Relaxed structures: C2/m NbTe2(20-1) on P4/nmm CuMnAs(001)

2 cells of NbTe2(20-1) on 5 of CuMnAs(001), with [010] along [100]; the film is strained by +2.7% and −3.0% in the plane and +0.0% along its normal. The learned potential PET-MAD placed the film on the substrate, for up to three pairs of terminations. DFT then relaxed up to 6 Å on each side of the interface, with the rest of the substrate held and the rest of the film rigid, and the same atoms of each slab alone.

The interface (20 As, 20 Cu, 20 Mn, 12 Nb and 24 Te atoms), relaxed in r2SCAN+rVV10:
96
Lattice="3.7767 0 0 0 18.8838 0 0 0 38.4" pbc="T T F"
As 0 0 7.33
As 0 3.777 7.33
As 0 7.553 7.33
As 0 11.33 7.33
As 0 15.107 7.33
Mn 1.888 1.888 7.804
Mn 1.888 5.665 7.804
Mn 1.888 9.442 7.804
Mn 1.888 13.219 7.804
Mn 1.888 16.995 7.804
Mn 0 0 9.814
Mn 0 3.777 9.814
Mn 0 7.553 9.814
Mn 0 11.33 9.814
Mn 0 15.107 9.814
As 1.888 1.888 10.289
As 1.888 5.665 10.289
As 1.888 9.442 10.289
As 1.888 13.219 10.289
As 1.888 16.995 10.289
Cu 1.888 0 11.944
Cu 0 1.888 11.944
Cu 1.888 3.777 11.944
Cu 0 5.665 11.944
Cu 1.888 7.553 11.944
Cu 0 9.442 11.944
Cu 1.888 11.33 11.944
Cu 0 13.219 11.944
Cu 1.888 15.107 11.944
Cu 0 16.995 11.944
As 0 0.011 13.602
As 0.017 3.782 13.634
As 3.776 7.545 13.607
As 0.004 11.334 13.631
As 0.002 15.098 13.63
Mn 1.906 1.9 14.09
Mn 1.904 5.655 14.096
Mn 1.883 9.434 14.064
Mn 1.9 13.22 14.131
Mn 1.88 17.003 14.057
Mn 3.749 -0.001 16.076
Mn 0.054 3.79 16.147
Mn 3.749 7.541 16.082
Mn 0.041 11.379 16.123
Mn 0.025 15.094 16.128
As 1.863 9.418 16.541
As 1.858 17.016 16.532
As 1.938 1.92 16.587
As 1.923 5.648 16.598
As 1.958 13.238 16.651
Cu 1.817 0 18.069
Cu 0.048 1.959 18.124
Cu 1.809 7.556 18.125
Cu 3.758 9.532 18.072
Cu 1.93 11.342 18.119
Cu 1.896 15.13 18.147
Cu 3.75 16.928 18.122
Cu 0.034 5.609 18.163
Cu 1.994 3.783 18.273
Cu 0.088 13.237 18.297
Te 0.624 0.64 20.341
Te 0.53 7.005 20.368
Te 2.513 10.128 20.397
Te 2.451 16.423 20.407
Te 2.392 3.769 20.849
Te 0.524 13.206 20.884
Nb 2.49 1.207 22.275
Nb 2.437 7.984 22.3
Nb 0.596 10.655 22.33
Nb 0.571 17.443 22.319
Nb 0.547 5.276 22.425
Nb 2.451 14.714 22.461
Te 0.587 2.709 23.777
Te 2.472 12.151 23.825
Te 2.434 5.889 24.302
Te 0.553 8.841 24.261
Te 0.56 15.35 24.329
Te 2.461 18.32 24.255
Te 2.456 3.468 27.028
Te 0.568 12.91 27.028
Te 0.571 0.492 27.102
Te 2.459 9.934 27.102
Te 0.571 6.662 27.578
Te 2.459 16.104 27.578
Nb 0.568 4.095 28.919
Nb 2.456 13.537 28.919
Nb 2.457 1.405 29.016
Nb 0.569 10.847 29.016
Nb 2.456 8.156 29.083
Nb 0.568 17.598 29.083
Te 2.46 5.582 30.466
Te 0.571 15.024 30.466
Te 0.572 2.352 30.934
Te 2.46 11.794 30.934
Te 0.571 8.765 30.987
Te 2.459 18.207 30.987

The strained slab of C2/m NbTe2(20-1) alone (12 Nb and 24 Te atoms), relaxed in r2SCAN+rVV10:
36
Lattice="3.7767 0 0 0 18.8838 0 0 0 24" pbc="T T F"
Te 0.591 0.668 6.668
Te 0.591 7.086 6.745
Te 2.48 10.109 6.668
Te 2.48 16.529 6.745
Te 2.479 3.868 7.167
Te 0.591 13.31 7.167
Nb 2.48 1.317 8.58
Nb 0.592 10.759 8.579
Nb 2.48 8.032 8.668
Nb 0.591 17.474 8.668
Nb 0.591 5.3 8.752
Nb 2.479 14.742 8.752
Te 0.592 2.764 10.115
Te 2.48 12.206 10.115
Te 2.479 5.967 10.64
Te 0.592 8.966 10.558
Te 0.591 15.409 10.64
Te 2.48 18.408 10.558
Te 2.48 3.566 13.348
Te 0.592 13.008 13.348
Te 0.595 0.59 13.422
Te 2.483 10.032 13.422
Te 0.595 6.76 13.898
Te 2.483 16.202 13.898
Nb 0.592 4.193 15.24
Nb 2.48 13.635 15.24
Nb 2.481 1.503 15.337
Nb 0.593 10.945 15.337
Nb 2.48 8.254 15.404
Nb 0.592 17.696 15.404
Te 2.484 5.681 16.786
Te 0.596 15.122 16.786
Te 0.596 2.45 17.254
Te 0.595 8.863 17.308
Te 2.484 11.892 17.254
Te 2.484 18.305 17.308

The interface (20 As, 20 Cu, 20 Mn, 12 Nb and 24 Te atoms), relaxed in r2SCAN+rVV10:
96
Lattice="3.7767 0 0 0 18.8838 0 0 0 38.4" pbc="T T F"
Cu 1.888 0 7.012
Cu 0 1.888 7.012
Cu 1.888 3.777 7.012
Cu 0 5.665 7.012
Cu 1.888 7.553 7.012
Cu 0 9.442 7.012
Cu 1.888 11.33 7.012
Cu 0 13.219 7.012
Cu 1.888 15.107 7.012
Cu 0 16.995 7.012
As 0 0 8.667
As 0 3.777 8.667
As 0 7.553 8.667
As 0 11.33 8.667
As 0 15.107 8.667
Mn 1.888 1.888 9.142
Mn 1.888 5.665 9.142
Mn 1.888 9.442 9.142
Mn 1.888 13.219 9.142
Mn 1.888 16.995 9.142
Mn 0 0 11.151
Mn 0 3.777 11.151
Mn 0 7.553 11.151
Mn 0 11.33 11.151
Mn 0 15.107 11.151
As 1.888 1.888 11.626
As 1.888 5.665 11.626
As 1.888 9.442 11.626
As 1.888 13.219 11.626
As 1.888 16.995 11.626
Cu 0.001 1.883 13.272
Cu 1.888 3.788 13.273
Cu 3.776 5.67 13.29
Cu 1.888 7.544 13.276
Cu 0.001 9.449 13.269
Cu 1.89 11.339 13.277
Cu 3.775 13.218 13.278
Cu 1.884 15.114 13.271
Cu 3.775 17.009 13.28
Cu 1.89 18.878 13.28
As 3.776 3.783 14.919
As 3.776 7.558 14.926
As 0.002 11.335 14.946
As 3.769 15.12 14.915
As 0.001 0.004 14.953
Mn 1.891 9.445 15.342
Mn 1.891 1.899 15.351
Mn 1.887 5.67 15.449
Mn 1.885 13.232 15.379
Mn 1.882 17.006 15.408
Mn 0.008 3.792 17.521
Mn 0.005 7.545 17.539
Mn 3.75 15.118 17.514
Mn 3.759 11.374 17.597
Mn 3.763 18.854 17.613
As 1.907 1.877 17.81
As 1.9 9.452 17.792
As 1.858 13.301 17.835
As 1.888 5.669 17.944
As 1.856 16.939 17.884
Te 3.45 11.754 20.563
Te 3.435 18.483 20.634
Te 1.482 2.669 20.866
Te 1.498 8.753 20.962
Te 1.53 15.084 21.078
Te 3.388 5.697 21.522
Nb 1.554 12.493 22.416
Nb 1.539 0.401 22.602
Nb 3.43 16.614 22.57
Nb 3.395 9.835 22.748
Nb 3.369 3.105 22.768
Nb 1.5 7.142 23.069
Te 3.436 14.04 23.868
Te 1.487 4.547 24.339
Te 1.539 17.12 24.498
Te 3.411 1.192 24.604
Te 1.516 10.891 24.557
Te 3.389 7.876 24.904
Te 3.396 5.299 27.416
Te 1.508 14.741 27.416
Te 1.511 2.323 27.49
Te 3.399 11.765 27.49
Te 1.511 8.493 27.966
Te 3.4 17.935 27.966
Nb 1.508 5.926 29.307
Nb 3.397 15.368 29.307
Nb 3.397 3.236 29.404
Nb 1.509 12.678 29.404
Nb 1.508 0.545 29.471
Nb 3.396 9.987 29.471
Te 3.4 7.413 30.854
Te 1.512 16.855 30.854
Te 1.512 4.183 31.322
Te 3.4 13.625 31.322
Te 3.4 1.154 31.375
Te 1.511 10.596 31.375
